Relaxed structures: Fddd TiSi2(111) on 6H SiC(10-10)

4 cells of TiSi2(111) on 2 of SiC(10-10), with [01-1] along [1-210]; the film is strained by +4.3% and −1.1% in the plane and −0.4% along its normal. The learned potential PET-MAD placed the film on the substrate, for up to three pairs of terminations. DFT then relaxed up to 6 Å on each side of the interface, with the rest of the substrate held and the rest of the film rigid, and the same atoms of each slab alone.

The interface (84 C, 148 Si and 32 Ti atoms), relaxed in r2SCAN+rVV10:
264
Lattice="6.1485 0 0 0 15.0858 0 0 0 48" pbc="T T F"
C 1.539 1.813 7.441
C 4.613 1.813 7.441
Si 1.536 0.103 7.512
Si 4.611 0.103 7.512
Si 0 2.552 8.084
Si 3.075 2.552 8.084
C 0.001 14.342 8.095
C 3.075 14.342 8.095
Si 3.072 12.49 8.193
Si 6.147 12.49 8.193
C 3.072 4.348 8.317
C 6.146 4.348 8.317
Si 1.535 5.103 8.931
Si 4.609 5.103 8.931
C 1.536 11.892 9.063
C 4.61 11.892 9.063
C 1.534 6.904 9.185
C 4.608 6.904 9.185
Si 1.535 10.034 9.205
Si 4.609 10.034 9.205
Si 3.071 7.5 9.902
Si 6.146 7.5 9.902
Si 0.001 0.03 9.977
Si 3.075 0.03 9.977
C 0.002 1.878 9.965
C 3.076 1.878 9.965
C 3.072 9.418 9.976
C 6.146 9.418 9.976
Si 1.538 2.534 10.822
Si 4.612 2.534 10.822
C 1.538 4.403 10.846
C 4.612 4.403 10.846
C 1.538 14.433 10.818
C 4.612 14.433 10.818
Si 1.536 12.566 10.862
Si 4.611 12.566 10.862
Si 0 5.029 11.705
Si 3.074 5.029 11.705
C -0.001 11.932 11.724
C 3.074 11.932 11.724
C 3.073 6.921 11.75
C 6.148 6.921 11.75
Si 3.073 10.047 11.77
Si 6.147 10.047 11.77
Si 1.537 0.019 12.621
Si 4.612 0.019 12.621
C 1.537 1.891 12.617
C 4.612 1.891 12.617
Si 1.536 7.52 12.611
Si 4.61 7.52 12.611
C 1.536 9.431 12.619
C 4.61 9.431 12.619
Si 0 2.519 13.503
Si 3.074 2.519 13.503
C 0 4.405 13.503
C 3.074 4.405 13.503
Si 0 12.574 13.503
Si 3.074 12.574 13.503
C 0 14.459 13.503
C 3.074 14.459 13.503
Si 1.537 5.031 14.39
Si 4.611 5.031 14.39
C 1.537 6.916 14.39
C 4.611 6.916 14.39
Si 1.537 10.062 14.39
Si 4.611 10.062 14.39
C 1.537 11.948 14.39
C 4.611 11.948 14.39
Si 0 0.004 15.278
Si 3.074 0.004 15.278
C 0 1.895 15.278
C 3.074 1.895 15.278
Si 0 7.547 15.278
Si 3.074 7.547 15.278
C 0 9.438 15.278
C 3.074 9.438 15.278
Si 1.537 2.519 16.165
Si 4.611 2.519 16.165
C 1.537 4.405 16.165
C 4.611 4.405 16.165
Si 1.537 12.574 16.165
Si 4.611 12.574 16.165
C 1.537 14.459 16.165
C 4.611 14.459 16.165
Si 0 5.031 17.053
Si 3.074 5.031 17.053
C 0 6.916 17.053
C 3.074 6.916 17.053
Si 0 10.062 17.053
Si 3.074 10.062 17.053
C 0 11.948 17.053
C 3.074 11.948 17.053
Si 1.537 0.004 17.94
Si 4.611 0.004 17.94
C 1.537 1.895 17.94
C 4.611 1.895 17.94
Si 1.537 7.547 17.94
Si 4.611 7.547 17.94
C 1.537 9.438 17.94
C 4.611 9.438 17.94
Si 0 2.519 18.828
Si 3.074 2.519 18.828
C 0 4.405 18.828
C 3.074 4.405 18.828
Si 0 12.574 18.828
Si 3.074 12.574 18.828
C 0 14.459 18.828
C 3.074 14.459 18.828
Si 1.537 5.031 19.715
Si 4.611 5.031 19.715
C 1.537 6.916 19.715
C 4.611 6.916 19.715
Si 1.537 10.062 19.715
Si 4.611 10.062 19.715
C 1.537 11.948 19.715
C 4.611 11.948 19.715
Si 3.08 -0.001 20.63
C 0.003 1.888 20.626
C 3.083 1.893 20.624
Si 0.005 7.545 20.554
Si 3.067 7.551 20.558
C 0.004 9.429 20.57
C 3.066 9.443 20.571
Si 0.004 15.079 20.646
Si 1.543 2.495 21.52
Si 4.619 2.501 21.535
C 1.532 4.382 21.5
C 4.61 4.39 21.505
Si 1.548 12.595 21.517
Si 4.611 12.591 21.528
C 1.561 14.472 21.542
C 4.601 14.471 21.542
C 0.012 6.894 22.286
C 3.057 6.898 22.292
Si 0.003 10.081 22.317
Si 3.051 10.092 22.32
Si 0.001 5.014 22.382
Si 3.063 5.019 22.371
C 0.016 11.941 22.374
C 3.07 11.968 22.465
Si 1.53 7.549 23.144
Si 4.612 7.542 23.066
C 4.59 9.404 23.099
C 1.531 9.431 23.196
C 1.558 1.88 23.327
C 4.626 1.884 23.367
Si 1.524 15.056 23.399
Si 4.652 15.058 23.393
Si 0.033 2.522 24.219
Si 3.078 2.551 24.209
C 0.002 4.411 24.202
C 3.053 4.435 24.169
Si 0.029 12.6 24.166
C 0.01 14.403 24.156
Si 3.083 12.549 24.349
C 3.096 14.441 24.326
C 4.631 6.966 24.79
Si 4.549 9.981 24.821
C 1.521 6.947 24.895
Si 4.6 5.102 24.979
Si 1.531 10.025 24.972
C 4.693 11.809 25.031
Si 1.528 5.055 25.167
C 1.482 11.875 25.196
Si 3.083 7.547 25.669
Si 6.131 7.587 25.686
C 3.078 9.386 25.838
C 6.07 9.455 25.781
Si 3.168 14.84 26.21
Si 5.815 11.269 26.514
Si 0.55 2.34 26.649
Si 2.999 2.251 26.622
Si 3.431 5.821 27.17
Si 5.733 13.782 27.478
Si 2.947 10.145 27.617
Ti 1.837 12.491 27.56
Si 6.093 6.25 27.681
Ti 4.874 0.959 27.762
Ti 1.58 4.43 27.809
Ti 5.016 8.598 27.787
Ti 1.688 0.165 28.422
Ti 4.765 3.914 28.358
Ti 1.936 7.732 28.743
Ti 4.916 11.556 28.807
Si 0.833 10.036 28.895
Si 3.783 13.828 28.955
Si 0.66 2.453 29.135
Si 4.119 6.448 29.274
Si 3.786 1.662 29.889
Si 0.775 13.042 29.872
Si 0.854 5.503 30.015
Si 3.913 9.315 29.964
Si 2.741 3.869 30.129
Si 5.848 0.18 30.161
Si 5.968 7.772 30.219
Si 2.773 11.556 30.198
Si 2.722 14.501 31.125
Si 5.771 3.17 31.186
Si 2.699 6.921 31.189
Si 5.838 10.721 31.152
Ti 1.748 1.732 31.44
Ti 1.792 9.294 31.417
Ti 4.822 13.043 31.412
Ti 4.862 5.522 31.46
Ti 4.762 0.937 32.379
Ti 1.688 4.709 32.379
Ti 4.762 8.48 32.379
Ti 1.688 12.252 32.379
Si 3.794 3.27 32.688
Si 0.72 7.041 32.688
Si 3.794 10.813 32.688
Si 0.72 14.584 32.688
Si 0.691 2.499 33.627
Si 3.765 6.27 33.627
Si 0.691 10.041 33.627
Si 3.765 13.813 33.627
Si 2.649 0.946 33.881
Si 5.724 4.717 33.881
Si 2.649 8.489 33.881
Si 5.724 12.26 33.881
Si 5.698 0.172 34.815
Si 2.624 3.943 34.815
Si 5.698 7.715 34.815
Si 2.624 11.486 34.815
Ti 4.727 2.502 35.127
Ti 1.652 6.273 35.127
Ti 4.727 10.045 35.127
Ti 1.652 13.816 35.127
Ti 1.582 1.721 36.048
Ti 4.656 5.492 36.048
Ti 1.582 9.264 36.048
Ti 4.656 13.035 36.048
Si 3.733 0.28 36.353
Si 0.659 4.052 36.353
Si 3.733 7.823 36.353
Si 0.659 11.595 36.353
Si 3.632 3.294 37.334
Si 0.558 7.066 37.334
Si 3.632 10.837 37.334
Si 0.558 14.608 37.334
Si 5.623 1.756 37.582
Si 2.549 5.527 37.582
Si 5.623 9.299 37.582
Si 2.549 13.07 37.582
Si 2.483 0.949 38.304
Si 5.557 4.72 38.304
Si 2.483 8.492 38.304
Si 5.557 12.263 38.304
Ti 1.543 3.322 38.935
Ti 4.617 7.093 38.935
Ti 1.543 10.865 38.935
Ti 4.617 14.636 38.935
Ti 4.523 2.555 39.741
Ti 1.449 6.327 39.741
Ti 4.523 10.098 39.741
Ti 1.449 13.87 39.741
Si 0.355 1.081 40.06
Si 3.429 4.852 40.06
Si 0.355 8.624 40.06
Si 3.429 12.395 40.06
Si 2.705 0.953 40.626
Si 5.779 4.725 40.626
Si 2.705 8.496 40.626
Si 5.779 12.268 40.626

The strained slab of Fddd TiSi2(111) alone (64 Si and 32 Ti atoms), relaxed in r2SCAN+rVV10:
96
Lattice="6.1485 0 0 0 15.0858 0 0 0 26.88" pbc="T T F"
Si 0.652 2.55 6.522
Si 3.726 6.321 6.522
Si 0.652 10.092 6.522
Si 3.727 13.864 6.522
Si 2.978 2.442 7.15
Si 2.978 9.985 7.149
Si 6.052 13.757 7.149
Si 6.052 6.214 7.15
Ti 4.983 0.98 7.445
Ti 1.908 4.751 7.445
Ti 4.983 8.523 7.444
Ti 1.908 12.294 7.445
Ti 1.81 0.21 8.22
Ti 4.885 3.981 8.22
Ti 1.81 7.753 8.22
Ti 4.885 11.524 8.22
Si 0.83 2.547 8.851
Si 3.905 6.319 8.851
Si 0.83 10.09 8.851
Si 3.905 13.861 8.851
Si 3.875 1.759 9.599
Si 0.8 5.53 9.599
Si 3.875 9.302 9.599
Si 0.8 13.073 9.599
Si 5.881 0.214 9.851
Si 2.806 3.986 9.851
Si 5.881 7.757 9.851
Si 2.806 11.529 9.851
Si 5.793 3.235 10.846
Si 2.719 7.006 10.846
Si 5.793 10.778 10.846
Si 2.719 14.549 10.846
Ti 1.787 1.802 11.122
Ti 4.861 5.573 11.122
Ti 1.787 9.345 11.122
Ti 4.861 13.116 11.122
Ti 4.773 0.991 12.065
Ti 1.698 4.762 12.065
Ti 4.773 8.534 12.065
Ti 1.698 12.305 12.065
Si 3.805 3.323 12.374
Si 0.731 7.095 12.374
Si 3.805 10.866 12.374
Si 0.731 14.638 12.374
Si 0.701 2.552 13.313
Si 3.776 6.324 13.313
Si 0.701 10.095 13.313
Si 3.776 13.867 13.313
Si 2.66 0.999 13.567
Si 5.734 4.771 13.567
Si 2.66 8.542 13.567
Si 5.734 12.314 13.567
Si 5.709 0.226 14.501
Si 2.634 3.997 14.501
Si 5.709 7.768 14.501
Si 2.634 11.54 14.501
Ti 4.737 2.555 14.813
Ti 1.663 6.327 14.813
Ti 4.737 10.098 14.813
Ti 1.663 13.87 14.813
Ti 1.593 1.774 15.734
Ti 4.667 5.546 15.734
Ti 1.593 9.317 15.734
Ti 4.667 13.089 15.734
Si 3.744 0.334 16.039
Si 0.669 4.105 16.039
Si 3.744 7.877 16.039
Si 0.669 11.648 16.039
Si 3.643 3.348 17.02
Si 0.569 7.119 17.02
Si 3.643 10.89 17.02
Si 0.569 14.662 17.02
Si 5.634 1.809 17.268
Si 2.56 5.581 17.268
Si 5.634 9.352 17.268
Si 2.56 13.124 17.268
Si 2.494 1.002 17.99
Si 5.568 4.774 17.99
Si 2.494 8.545 17.99
Si 5.568 12.317 17.99
Ti 1.554 3.375 18.621
Ti 4.628 7.147 18.621
Ti 1.554 10.918 18.621
Ti 4.628 14.69 18.621
Ti 4.534 2.609 19.427
Ti 1.46 6.38 19.427
Ti 4.534 10.152 19.427
Ti 1.46 13.923 19.427
Si 0.366 1.134 19.746
Si 3.44 4.906 19.746
Si 0.366 8.677 19.746
Si 3.44 12.449 19.746
Si 2.716 1.007 20.311
Si 5.79 4.778 20.311
Si 2.716 8.55 20.311
Si 5.79 12.321 20.311

The interface (84 C, 148 Si and 32 Ti atoms), relaxed in r2SCAN+rVV10:
264
Lattice="6.1485 0 0 0 15.0858 0 0 0 46.08" pbc="T T F"
Si 1.538 5.045 6.583
Si 4.612 5.045 6.583
C 1.537 11.921 6.606
C 4.611 11.921 6.606
C 1.533 6.829 6.723
C 4.607 6.829 6.723
Si 1.532 10.199 6.852
Si 4.606 10.199 6.852
Si 3.07 7.479 7.405
Si 6.144 7.479 7.405
C 3.069 9.378 7.439
C 6.144 9.378 7.439
C 0.001 1.846 7.617
C 3.075 1.846 7.617
Si 3.073 0.132 7.743
Si 6.147 0.132 7.743
Si 1.537 2.516 8.317
Si 4.612 2.516 8.317
Si 1.536 12.536 8.315
Si 4.611 12.536 8.315
C 1.537 14.413 8.345
C 4.611 14.413 8.345
C 1.538 4.379 8.386
C 4.613 4.379 8.386
Si 0.001 5.031 9.251
Si 3.075 5.031 9.251
C 3.073 6.912 9.262
C 6.147 6.912 9.262
Si 3.073 10.065 9.278
Si 6.147 10.065 9.278
C 3.073 11.944 9.255
C 6.148 11.944 9.255
Si 1.535 7.527 10.132
Si 4.609 7.527 10.132
C 1.536 9.428 10.135
C 4.61 9.428 10.135
Si 1.537 0.032 10.175
Si 4.611 0.032 10.175
C 1.537 1.903 10.165
C 4.611 1.903 10.165
Si -0.001 2.523 11.028
Si 3.074 2.523 11.028
C 0.001 4.409 11.034
C 3.075 4.409 11.034
Si 0 12.567 11.026
Si 3.074 12.567 11.026
C 0 14.45 11.025
C 3.074 14.45 11.025
Si 1.537 5.031 11.918
Si 4.611 5.031 11.918
C 1.537 6.916 11.918
C 4.611 6.916 11.918
Si 1.537 10.062 11.918
Si 4.611 10.062 11.918
C 1.537 11.948 11.918
C 4.611 11.948 11.918
Si 0 0.004 12.805
Si 3.074 0.004 12.805
C 0 1.895 12.805
C 3.074 1.895 12.805
Si 0 7.547 12.805
Si 3.074 7.547 12.805
C 0 9.438 12.805
C 3.074 9.438 12.805
Si 1.537 2.519 13.693
Si 4.611 2.519 13.693
C 1.537 4.405 13.693
C 4.611 4.405 13.693
Si 1.537 12.574 13.693
Si 4.611 12.574 13.693
C 1.537 14.459 13.693
C 4.611 14.459 13.693
Si 0 5.031 14.58
Si 3.074 5.031 14.58
C 0 6.916 14.58
C 3.074 6.916 14.58
Si 0 10.062 14.58
Si 3.074 10.062 14.58
C 0 11.948 14.58
C 3.074 11.948 14.58
Si 1.537 0.004 15.468
Si 4.611 0.004 15.468
C 1.537 1.895 15.468
C 4.611 1.895 15.468
Si 1.537 7.547 15.468
Si 4.611 7.547 15.468
C 1.537 9.438 15.468
C 4.611 9.438 15.468
Si 0 2.519 16.355
Si 3.074 2.519 16.355
C 0 4.405 16.355
C 3.074 4.405 16.355
Si 0 12.574 16.355
Si 3.074 12.574 16.355
C 0 14.459 16.355
C 3.074 14.459 16.355
Si 1.537 5.031 17.243
Si 4.611 5.031 17.243
C 1.537 6.916 17.243
C 4.611 6.916 17.243
Si 1.537 10.062 17.243
Si 4.611 10.062 17.243
C 1.537 11.948 17.243
C 4.611 11.948 17.243
Si 0 0.004 18.13
Si 3.074 0.004 18.13
C 0 1.895 18.13
C 3.074 1.895 18.13
Si 0 7.547 18.13
Si 3.074 7.547 18.13
C 0 9.438 18.13
C 3.074 9.438 18.13
Si 1.537 2.519 19.017
Si 4.611 2.519 19.017
C 1.537 4.405 19.017
C 4.611 4.405 19.017
Si 1.537 12.574 19.017
Si 4.611 12.574 19.017
C 1.537 14.459 19.017
C 4.611 14.459 19.017
Si 3.084 5.045 19.896
Si 6.141 5.044 19.896
C 3.081 6.929 19.92
C 6.145 6.928 19.917
Si 0.001 10.056 19.931
Si 3.081 10.061 19.934
C 3.075 11.947 19.929
C 6.142 11.943 19.903
C 1.546 1.889 20.771
C 4.625 1.891 20.782
Si 1.538 7.557 20.797
Si 4.616 7.557 20.829
C 1.543 9.441 20.84
Si 1.534 15.079 20.775
Si 4.602 15.084 20.787
C 4.617 9.444 20.868
Si 0.021 2.541 21.636
Si 3.084 2.531 21.621
C 3.098 4.407 21.669
C 6.135 4.41 21.67
Si 3.056 12.556 21.723
Si 6.125 12.553 21.669
C 3.055 14.449 21.675
C 6.146 14.459 21.664
Si 1.542 5.018 22.511
C 1.538 6.88 22.545
Si 4.617 5.029 22.603
C 4.619 6.887 22.626
C 1.496 11.912 22.581
C 4.601 11.932 22.626
Si 1.543 10.009 22.659
Si 4.627 10.022 22.702
Si 3.012 0.038 23.426
Si 0.025 0.095 23.408
C 3.091 1.944 23.37
C 0.051 1.986 23.417
Si 0.041 7.437 23.532
Si 3.044 7.434 23.503
C 0.029 9.348 23.569
C 3.085 9.332 23.562
Si 4.627 2.601 24.237
C 4.596 14.588 24.234
Si 1.61 2.595 24.309
C 1.555 4.46 24.27
Si 1.189 12.737 24.263
Si 4.852 12.7 24.365
C 1.49 14.573 24.375
C 4.615 4.543 24.5
Si 0.155 5.315 25.233
Si 2.939 5.341 25.207
Si 0.258 9.529 25.504
Si 2.977 9.489 25.488
Si 2.844 11.9 25.58
Si 4.622 0.662 25.684
Si 2.433 2.258 26.563
Ti 1.61 7.472 26.552
Ti 1.529 14.993 26.604
Ti 4.6 3.708 26.679
Ti 4.82 11.173 26.769
Si 5.6 13.553 27.015
Ti 4.582 8.37 27.473
Ti 1.475 4.569 27.55
Ti 1.468 12.04 27.695
Si 3.614 6.01 27.861
Ti 4.569 0.683 27.955
Si 0.452 2.246 27.952
Si 3.392 13.571 27.972
Si 0.542 9.675 28.07
Si 0.418 6.794 28.738
Si 3.53 10.514 28.848
Si 3.558 3.027 28.918
Si 0.568 14.319 29.005
Si 5.547 4.566 29.102
Si 2.514 8.249 29.074
Si 2.426 0.828 29.214
Si 5.579 11.985 29.207
Si 2.427 5.35 30.013
Si 5.503 9.069 30.083
Si 2.453 12.807 30.136
Si 5.521 1.587 30.19
Ti 1.456 3.018 30.391
Ti 4.543 6.745 30.375
Ti 1.475 10.499 30.394
Ti 4.529 14.31 30.412
Ti 1.391 0.012 31.339
Ti 4.465 3.784 31.339
Ti 1.391 7.555 31.339
Ti 4.465 11.327 31.339
Si 3.497 1.451 31.648
Si 0.423 5.223 31.648
Si 3.497 8.994 31.648
Si 0.423 12.766 31.648
Si 0.394 2.223 32.588
Si 3.468 5.994 32.588
Si 0.394 9.765 32.588
Si 3.468 13.537 32.588
Si 5.426 0.004 32.842
Si 2.352 3.775 32.842
Si 5.426 7.547 32.842
Si 2.352 11.318 32.842
Si 2.326 0.778 33.776
Si 5.401 4.549 33.776
Si 2.326 8.321 33.776
Si 5.401 12.092 33.776
Ti 4.43 2.22 34.088
Ti 1.355 5.991 34.088
Ti 4.43 9.762 34.088
Ti 1.355 13.534 34.088
Ti 1.285 3 35.009
Ti 4.359 6.772 35.009
Ti 1.285 10.543 35.009
Ti 4.359 14.315 35.009
Si 0.361 0.669 35.313
Si 3.436 4.441 35.313
Si 0.361 8.212 35.313
Si 3.436 11.984 35.313
Si 3.335 1.427 36.294
Si 0.261 5.199 36.294
Si 3.335 8.97 36.294
Si 0.261 12.742 36.294
Si 5.326 2.966 36.543
Si 2.252 6.737 36.543
Si 5.326 10.508 36.543
Si 2.252 14.28 36.543
Si 5.26 0.001 37.265
Si 2.186 3.773 37.265
Si 5.26 7.544 37.265
Si 2.186 11.315 37.265
Ti 1.246 1.399 37.896
Ti 4.32 5.171 37.896
Ti 1.246 8.942 37.896
Ti 4.32 12.714 37.896
Ti 4.226 2.166 38.701
Ti 1.152 5.938 38.701
Ti 4.226 9.709 38.701
Ti 1.152 13.48 38.701
Si 0.058 3.64 39.021
Si 3.132 7.412 39.021
Si 0.058 11.183 39.021
Si 3.132 14.955 39.021
Si 2.408 3.768 39.586
Si 5.482 7.539 39.586
Si 2.408 11.311 39.586
Si 5.482 15.082 39.586

The interface (84 C, 148 Si and 32 Ti atoms), relaxed in r2SCAN+rVV10:
264
Lattice="6.1485 0 0 0 15.0858 0 0 0 48" pbc="T T F"
Si 3.066 12.787 7.207
Si 6.14 12.787 7.207
C 1.531 11.799 7.782
C 4.605 11.799 7.782
Si 1.53 9.98 8.028
Si 4.604 9.98 8.028
C 1.536 5.955 8.529
C 4.61 5.955 8.529
C 3.067 9.108 8.501
C 6.142 9.108 8.501
Si 0.001 0.016 8.736
Si 3.075 0.016 8.736
C 3.073 1.814 8.735
C 6.147 1.814 8.735
Si 3.072 7.008 8.757
Si 6.146 7.008 8.757
Si 1.535 2.582 9.339
Si 4.609 2.582 9.339
C 1.535 4.7 9.451
C 4.61 4.7 9.451
Si 1.537 12.525 9.622
Si 4.611 12.525 9.622
C 1.538 14.396 9.563
C 4.612 14.396 9.563
Si 3.073 5.052 10.537
Si 6.147 5.052 10.537
Si 3.074 9.995 10.498
Si 6.148 9.995 10.498
C 0 11.881 10.462
C 3.074 11.881 10.462
C 0.001 6.914 10.614
C 3.075 6.914 10.614
Si 1.538 0.061 11.335
Si 4.612 0.061 11.335
C 1.538 1.963 11.29
C 4.612 1.963 11.29
Si 1.537 7.526 11.411
Si 4.611 7.526 11.411
C 1.537 9.413 11.351
C 4.611 9.413 11.351
Si 0 2.513 12.216
Si 3.074 2.513 12.216
C 0.001 14.475 12.225
C 3.075 14.475 12.225
C 0 4.388 12.271
C 3.074 4.388 12.271
Si 0 12.585 12.262
Si 3.074 12.585 12.262
Si 1.537 5.031 13.145
Si 4.611 5.031 13.145
C 1.537 6.916 13.145
C 4.611 6.916 13.145
Si 1.537 10.062 13.145
Si 4.611 10.062 13.145
C 1.537 11.948 13.145
C 4.611 11.948 13.145
Si 0 0.004 14.033
Si 3.074 0.004 14.033
C 0 1.895 14.033
C 3.074 1.895 14.033
Si 0 7.547 14.033
Si 3.074 7.547 14.033
C 0 9.438 14.033
C 3.074 9.438 14.033
Si 1.537 2.519 14.92
Si 4.611 2.519 14.92
C 1.537 4.405 14.92
C 4.611 4.405 14.92
Si 1.537 12.574 14.92
Si 4.611 12.574 14.92
C 1.537 14.459 14.92
C 4.611 14.459 14.92
Si 0 5.031 15.808
Si 3.074 5.031 15.808
C 0 6.916 15.808
C 3.074 6.916 15.808
Si 0 10.062 15.808
Si 3.074 10.062 15.808
C 0 11.948 15.808
C 3.074 11.948 15.808
Si 1.537 0.004 16.695
Si 4.611 0.004 16.695
C 1.537 1.895 16.695
C 4.611 1.895 16.695
Si 1.537 7.547 16.695
Si 4.611 7.547 16.695
C 1.537 9.438 16.695
C 4.611 9.438 16.695
Si 0 2.519 17.582
Si 3.074 2.519 17.582
C 0 4.405 17.582
C 3.074 4.405 17.582
Si 0 12.574 17.582
Si 3.074 12.574 17.582
C 0 14.459 17.582
C 3.074 14.459 17.582
Si 1.537 5.031 18.47
Si 4.611 5.031 18.47
C 1.537 6.916 18.47
C 4.611 6.916 18.47
Si 1.537 10.062 18.47
Si 4.611 10.062 18.47
C 1.537 11.948 18.47
C 4.611 11.948 18.47
Si 0 0.004 19.358
Si 3.074 0.004 19.358
C 0 1.895 19.358
C 3.074 1.895 19.358
Si 0 7.547 19.358
Si 3.074 7.547 19.358
C 0 9.438 19.358
C 3.074 9.438 19.358
Si 1.537 2.519 20.245
Si 4.611 2.519 20.245
C 1.537 4.405 20.245
C 4.611 4.405 20.245
Si 1.537 12.574 20.245
Si 4.611 12.574 20.245
C 1.537 14.459 20.245
C 4.611 14.459 20.245
Si 0.001 5.047 21.089
Si 3.072 5.048 21.074
C 3.073 6.93 21.111
C 6.145 6.93 21.127
Si 3.071 10.076 21.172
Si 6.137 10.074 21.169
C 3.075 11.957 21.18
C 6.148 11.959 21.178
C 1.538 1.864 22.002
C 4.619 1.861 21.986
Si 1.542 7.578 21.999
Si 4.6 7.585 22.003
Si 1.539 15.053 22.045
Si 4.621 15.053 22.039
C 1.526 9.462 22.06
C 4.602 9.46 22.085
Si 3.088 2.493 22.837
C 0 4.385 22.823
C 3.071 4.371 22.791
Si 6.143 2.499 22.851
C 3.084 14.431 22.938
Si 0.002 12.55 23.016
Si 3.081 12.54 23.023
C 0.006 14.441 22.973
Si 1.558 5.012 23.635
Si 4.586 5.027 23.627
C 1.558 6.874 23.729
C 4.586 6.894 23.734
Si 1.488 10.026 23.905
Si 4.616 10.008 23.969
C 1.543 11.946 23.967
C 4.617 11.904 23.96
C 3.115 1.899 24.602
C 6.138 1.914 24.623
Si 0.005 7.451 24.636
Si 3.061 7.463 24.69
C 3.021 9.359 24.742
Si 3.132 15.075 24.709
Si 6.126 0.017 24.771
C 6.147 9.319 24.786
Si 1.561 2.551 25.413
C 1.581 4.422 25.422
C 4.586 4.447 25.362
Si 4.618 2.59 25.497
C 4.625 14.46 25.665
C 1.58 14.571 25.678
Si 1.406 12.634 25.824
Si 4.804 12.571 25.799
Si 0.015 5.339 25.901
Si 3.095 5.24 26.243
Si 2.49 9.515 26.574
Si 1.665 0.903 27.078
Ti 0.371 10.875 27.61
Si 4.562 9.365 27.746
Ti 3.675 14.458 27.674
Si 4.305 1.835 27.765
Si 5.068 5.952 27.759
Ti 3.069 7.298 27.848
Ti 0.352 3.237 28.049
Si 1.351 5.578 28.148
Ti 3.268 11.669 28.444
Ti 0.181 0.36 28.985
Ti 3.442 4.118 28.953
Ti 0.23 7.814 28.961
Si 5.41 13.059 29.126
Si 2.303 1.894 29.308
Si 2.281 9.408 29.26
Si 5.651 5.156 29.728
Si 2.264 13.875 29.896
Si 5.394 10.2 30.044
Si 5.391 2.489 30.212
Si 2.401 6.368 30.218
Si 1.261 11.677 30.259
Si 4.268 0.236 30.403
Si 4.284 7.978 30.371
Si 1.437 4.022 30.513
Si 4.252 12.435 31.259
Si 1.223 1.071 31.394
Si 1.162 8.702 31.362
Si 4.185 4.914 31.499
Ti 3.29 10.114 31.628
Ti 0.217 13.854 31.583
Ti 3.316 2.52 31.687
Ti 0.246 6.354 31.703
Ti 0.14 3.355 32.594
Ti 3.214 7.127 32.594
Ti 0.14 10.898 32.594
Ti 3.214 14.67 32.594
Si 5.321 1.023 32.903
Si 2.246 4.794 32.903
Si 5.321 8.566 32.903
Si 2.246 12.337 32.903
Si 2.217 1.794 33.842
Si 5.291 5.566 33.842
Si 2.217 9.337 33.842
Si 5.291 13.108 33.842
Si 4.176 3.347 34.097
Si 1.101 7.118 34.097
Si 4.176 10.89 34.097
Si 1.101 14.661 34.097
Si 4.15 0.349 35.031
Si 1.076 4.121 35.031
Si 4.15 7.892 35.031
Si 1.076 11.664 35.031
Ti 0.105 1.791 35.343
Ti 3.179 5.563 35.343
Ti 0.105 9.334 35.343
Ti 3.179 13.105 35.343
Ti 3.108 2.572 36.263
Ti 0.034 6.343 36.263
Ti 3.108 10.115 36.263
Ti 0.034 13.886 36.263
Si 2.185 0.241 36.568
Si 5.259 4.013 36.568
Si 2.185 7.784 36.568
Si 5.259 11.555 36.568
Si 5.159 0.999 37.549
Si 2.085 4.77 37.549
Si 5.159 8.542 37.549
Si 2.085 12.313 37.549
Si 1.001 2.537 37.797
Si 4.075 6.308 37.797
Si 1.001 10.08 37.797
Si 4.075 13.851 37.797
Si 4.009 3.344 38.519
Si 0.935 7.115 38.519
Si 4.009 10.887 38.519
Si 0.935 14.658 38.519
Ti 3.069 0.971 39.151
Ti 6.144 4.742 39.151
Ti 3.069 8.514 39.151
Ti 6.144 12.285 39.151
Ti 6.05 1.738 39.956
Ti 2.976 5.509 39.956
Ti 6.05 9.28 39.956
Ti 2.976 13.052 39.956
Si 1.882 3.212 40.275
Si 4.956 6.983 40.275
Si 1.882 10.755 40.275
Si 4.956 14.526 40.275
Si 4.231 3.339 40.841
Si 1.157 7.111 40.841
Si 4.231 10.882 40.841
Si 1.157 14.654 40.841
